Relaxed crystal structures

HfZr4N4 (C2/m), relaxed in r2SCAN:
{"group": "C2/m", "cell": {"a": 10.723, "b": 3.238, "c": 7.967, "beta": 119.8}, "sites": [["Hf", "2a", 0, 0, 0], ["Zr", "4i", 0.2007, 0, 0.8004], ["Zr", "4i", 0.3928, 0, 0.6027], ["N", "4i", 0.1973, 0, 0.2922], ["N", "4i", 0.4011, 0, 0.0932]]}

Zr5N4 (C2/m), relaxed in r2SCAN:
{"group": "C2/m", "cell": {"a": 10.778, "b": 3.256, "c": 7.973, "beta": 120.01}, "sites": [["Zr", "2a", 0, 0, 0], ["Zr", "4i", 0.2021, 0, 0.8021], ["Zr", "4i", 0.3938, 0, 0.6057], ["N", "4i", 0.201, 0, 0.2978], ["N", "4i", 0.3985, 0, 0.0965]]}

Zr6NiAl2 (P-62m), relaxed in r2SCAN:
{"group": "P-62m", "cell": {"a": 7.921, "c": 3.363}, "sites": [["Zr", "3f", 0.4024, 0, 0], ["Zr", "3g", 0.7471, 0, 0.5], ["Ni", "1a", 0, 0, 0], ["Al", "2d", "1/3", "2/3", 0.5]]}

Zr4TiN4 (C2/m), relaxed in r2SCAN:
{"group": "C2/m", "cell": {"a": 10.619, "b": 3.212, "c": 7.866, "beta": 120.16}, "sites": [["Ti", "2a", 0, 0, 0], ["Zr", "4i", 0.2045, 0, 0.8052], ["Zr", "4i", 0.3958, 0, 0.6094], ["N", "4i", 0.1959, 0, 0.2903], ["N", "4i", 0.4034, 0, 0.0936]]}
